Relaxed structures: Fm-3m SrF2(110) on R-3m RbLaO2(10-14)

4 cells of SrF2(110) on 3 of RbLaO2(10-14), with [1-10] along [20-2-1]; the film is strained by −3.3% and −4.7% in the plane and +3.6% along its normal. The learned potential PET-MAD placed the film on the substrate, for up to three pairs of terminations. DFT then relaxed up to 6 Å on each side of the interface, with the rest of the substrate held and the rest of the film rigid, and the same atoms of each slab alone.

The interface (72 F, 21 La, 42 O, 21 Rb and 36 Sr atoms), relaxed in r2SCAN+rVV10:
192
Lattice="0 7.7844 0 -11.1671 0 0 0 0 50.4" pbc="T T F"
Rb -11.164 4.903 7.265
Rb -7.441 4.903 7.265
Rb -3.719 4.903 7.265
O -9.307 7.276 7.467
O -5.585 7.276 7.467
O -1.862 7.276 7.467
La -7.446 0.943 7.582
La -3.724 0.943 7.582
La -0.002 0.943 7.582
O -9.306 2.611 7.765
O -5.584 2.611 7.765
O -1.861 2.611 7.765
O -11.164 1.218 9.907
O -7.442 1.218 9.907
O -3.72 1.218 9.907
La -9.309 2.841 10.133
La -5.586 2.841 10.133
La -1.864 2.841 10.133
Rb -9.303 6.656 10.201
Rb -5.58 6.656 10.201
Rb -1.858 6.656 10.201
O -7.444 4.396 10.412
O -3.722 4.396 10.412
O 0 4.396 10.412
O -9.306 2.97 12.624
O -5.583 2.97 12.624
O -1.861 2.97 12.624
Rb -7.445 0.664 12.862
Rb -3.722 0.664 12.862
Rb 0 0.664 12.862
La -7.445 4.557 12.862
La -3.722 4.557 12.862
La 0 4.557 12.862
O -9.306 6.144 13.1
O -5.583 6.144 13.1
O -1.861 6.144 13.1
O -7.445 4.75 15.312
O -3.722 4.75 15.312
O 0 4.75 15.312
Rb -9.306 2.445 15.55
Rb -5.583 2.445 15.55
Rb -1.861 2.445 15.55
La -9.306 6.337 15.55
La -5.583 6.337 15.55
La -1.861 6.337 15.55
O -7.445 0.139 15.788
O -3.722 0.139 15.788
O 0 0.139 15.788
O -9.306 6.53 17.999
O -5.583 6.53 17.999
O -1.861 6.53 17.999
La -7.445 0.332 18.237
La -3.722 0.332 18.237
La 0 0.332 18.237
Rb -7.445 4.224 18.237
Rb -3.722 4.224 18.237
Rb 0 4.224 18.237
O -9.306 1.919 18.475
O -5.583 1.919 18.475
O -1.861 1.919 18.475
O -7.432 0.51 20.676
O -3.722 0.503 20.707
O -0.009 0.51 20.675
Rb -9.303 5.969 20.747
La -9.306 2.095 20.865
La -5.565 2.055 21.008
La -1.881 2.057 21.007
Rb -5.53 5.982 20.999
Rb -1.915 5.979 20.996
O -7.384 3.665 21.106
O -0.059 3.666 21.104
O -3.722 3.62 21.422
O -9.306 2.315 23.219
O -9.306 5.42 23.39
La -11.098 3.939 23.46
La -7.515 3.939 23.464
Rb -11.011 7.739 23.499
Rb -7.609 7.74 23.505
O -5.681 2.253 23.576
O -1.76 2.253 23.569
La -3.722 3.86 23.864
O -5.627 5.396 23.873
O -1.817 5.398 23.872
Rb -3.719 7.715 23.875
F -10.77 3.807 26.049
F -7.83 3.807 26.051
F -10.761 7.703 26.187
F -7.835 7.704 26.191
Sr -6.396 1.857 26.254
Sr -1.033 1.857 26.256
F -4.985 3.773 26.265
F -2.446 3.771 26.264
Sr -6.358 5.767 26.275
Sr -1.074 5.767 26.273
F -5.03 7.727 26.27
F -2.399 7.729 26.268
Sr -9.299 3.811 28.182
Sr -9.299 7.694 28.196
F -10.748 1.88 28.268
F -7.849 1.881 28.267
F -10.752 5.732 28.281
F -7.846 5.732 28.282
F -5.159 1.861 28.366
F -2.27 1.861 28.367
Sr -3.715 3.795 28.391
F -5.135 5.747 28.376
F -2.295 5.747 28.375
Sr -3.715 7.706 28.367
Sr -6.54 1.857 30.431
Sr -0.891 1.857 30.432
F -10.623 3.803 30.388
F -7.975 3.803 30.388
Sr -6.536 5.748 30.433
Sr -0.895 5.749 30.433
F -10.627 7.695 30.389
F -7.971 7.695 30.389
F -5.081 7.697 30.447
F -2.35 7.697 30.447
F -5.083 3.8 30.456
F -2.347 3.801 30.456
F -10.743 1.855 32.534
F -7.856 1.856 32.534
F -5.159 1.855 32.534
F -2.272 1.856 32.534
Sr -9.299 3.802 32.535
Sr -3.715 3.802 32.535
F -10.743 5.747 32.534
F -7.856 5.748 32.534
F -5.159 5.747 32.534
F -2.272 5.748 32.534
Sr -9.299 7.694 32.535
Sr -3.715 7.694 32.535
Sr -6.507 1.855 34.65
Sr -0.924 1.855 34.65
F -10.648 3.802 34.649
F -7.951 3.801 34.649
F -5.064 3.802 34.649
F -2.367 3.801 34.649
Sr -6.507 5.748 34.65
Sr -0.924 5.748 34.65
F -10.648 7.694 34.649
F -7.951 7.693 34.649
F -5.064 7.694 34.649
F -2.367 7.693 34.649
F -10.743 1.855 36.764
F -7.856 1.856 36.764
F -5.159 1.855 36.764
F -2.272 1.856 36.764
Sr -9.299 3.802 36.764
Sr -3.715 3.802 36.764
F -10.743 5.747 36.764
F -7.856 5.748 36.764
F -5.159 5.747 36.764
F -2.272 5.748 36.764
Sr -9.299 7.694 36.764
Sr -3.715 7.694 36.764
Sr -6.507 1.855 38.861
Sr -0.923 1.855 38.861
F -10.64 3.8 38.888
F -7.955 3.8 38.889
F -5.056 3.8 38.888
F -2.372 3.8 38.889
Sr -6.507 5.747 38.861
Sr -0.923 5.747 38.861
F -10.64 7.692 38.888
F -7.955 7.692 38.889
F -5.056 7.692 38.888
F -2.372 7.692 38.889
F -10.746 1.853 40.971
F -7.852 1.853 40.972
F -5.162 1.853 40.971
F -2.268 1.853 40.972
Sr -9.299 3.799 41.047
Sr -3.716 3.799 41.047
F -10.746 5.745 40.971
F -7.852 5.745 40.972
F -5.162 5.745 40.971
F -2.268 5.745 40.972
Sr -9.299 7.691 41.047
Sr -3.716 7.691 41.047
Sr -6.506 1.851 42.974
Sr -0.923 1.851 42.974
Sr -6.506 5.743 42.974
Sr -0.923 5.743 42.974
F -10.706 3.797 43.107
F -7.888 3.797 43.109
F -5.122 3.797 43.107
F -2.304 3.797 43.109
F -10.706 7.689 43.107
F -7.888 7.689 43.109
F -5.122 7.689 43.107
F -2.304 7.689 43.109

The strained slab of Fm-3m SrF2(110) alone (72 F and 36 Sr atoms), relaxed in r2SCAN+rVV10:
108
Lattice="0 7.7844 0 -11.1671 0 0 0 0 30.24" pbc="T T F"
F -10.707 3.787 6.659
F -7.888 3.787 6.662
F -5.121 3.787 6.661
F -2.307 3.787 6.663
F -10.708 7.679 6.659
F -7.887 7.679 6.661
F -5.122 7.679 6.661
F -2.306 7.679 6.664
Sr -6.505 1.841 6.797
Sr -0.925 1.841 6.797
Sr -6.505 5.733 6.798
Sr -0.924 5.733 6.797
Sr -9.299 3.789 8.717
Sr -3.716 3.788 8.724
Sr -9.299 7.681 8.716
Sr -3.715 7.681 8.723
F -10.745 1.842 8.798
F -7.852 1.842 8.797
F -5.161 1.842 8.8
F -2.269 1.843 8.8
F -10.745 5.736 8.798
F -7.852 5.735 8.798
F -5.161 5.735 8.8
F -2.269 5.735 8.8
Sr -6.509 1.844 10.911
Sr -0.923 1.844 10.911
F -10.642 3.79 10.885
F -7.956 3.79 10.884
F -5.058 3.79 10.885
F -2.373 3.79 10.885
Sr -6.509 5.737 10.911
Sr -0.923 5.737 10.911
F -10.642 7.682 10.885
F -7.956 7.682 10.884
F -5.059 7.682 10.886
F -2.373 7.682 10.885
F -10.743 1.845 13.007
F -7.857 1.846 13.007
F -5.16 1.845 13.007
F -2.273 1.846 13.007
Sr -9.3 3.792 13.007
Sr -3.716 3.792 13.007
F -10.743 5.737 13.007
F -7.857 5.738 13.007
F -5.16 5.737 13.007
F -2.273 5.738 13.007
Sr -9.3 7.684 13.007
Sr -3.716 7.684 13.007
Sr -6.508 1.846 15.122
Sr -0.924 1.846 15.122
F -10.649 3.792 15.122
F -7.952 3.791 15.122
F -5.065 3.792 15.122
F -2.368 3.791 15.122
Sr -6.508 5.738 15.122
Sr -0.924 5.738 15.122
F -10.649 7.684 15.122
F -7.952 7.683 15.122
F -5.065 7.684 15.122
F -2.368 7.683 15.122
F -10.743 1.845 17.236
F -7.857 1.846 17.236
F -5.16 1.845 17.236
F -2.273 1.846 17.236
Sr -9.3 3.792 17.237
Sr -3.716 3.792 17.237
F -10.743 5.737 17.236
F -7.857 5.738 17.236
F -5.16 5.737 17.236
F -2.273 5.738 17.236
Sr -9.3 7.684 17.237
Sr -3.716 7.684 17.237
Sr -6.507 1.845 19.333
Sr -0.924 1.845 19.333
Sr -6.507 5.737 19.333
Sr -0.924 5.737 19.333
F -10.641 3.79 19.36
F -7.956 3.79 19.361
F -5.057 3.79 19.36
F -2.373 3.79 19.361
F -10.641 7.683 19.36
F -7.956 7.682 19.361
F -5.057 7.683 19.36
F -2.373 7.682 19.361
F -10.747 1.843 21.443
F -7.853 1.843 21.445
F -5.163 1.843 21.443
F -2.269 1.843 21.445
F -10.747 5.735 21.443
F -7.853 5.735 21.445
F -5.163 5.735 21.443
F -2.269 5.735 21.445
Sr -9.3 3.789 21.52
Sr -3.717 3.789 21.52
Sr -9.3 7.681 21.52
Sr -3.717 7.681 21.52
Sr -6.507 1.841 23.447
Sr -0.924 1.841 23.447
Sr -6.507 5.733 23.447
Sr -0.924 5.733 23.447
F -10.706 3.787 23.58
F -7.889 3.787 23.581
F -5.123 3.787 23.58
F -2.305 3.787 23.581
F -10.706 7.679 23.58
F -7.889 7.679 23.581
F -5.123 7.679 23.58
F -2.305 7.679 23.581
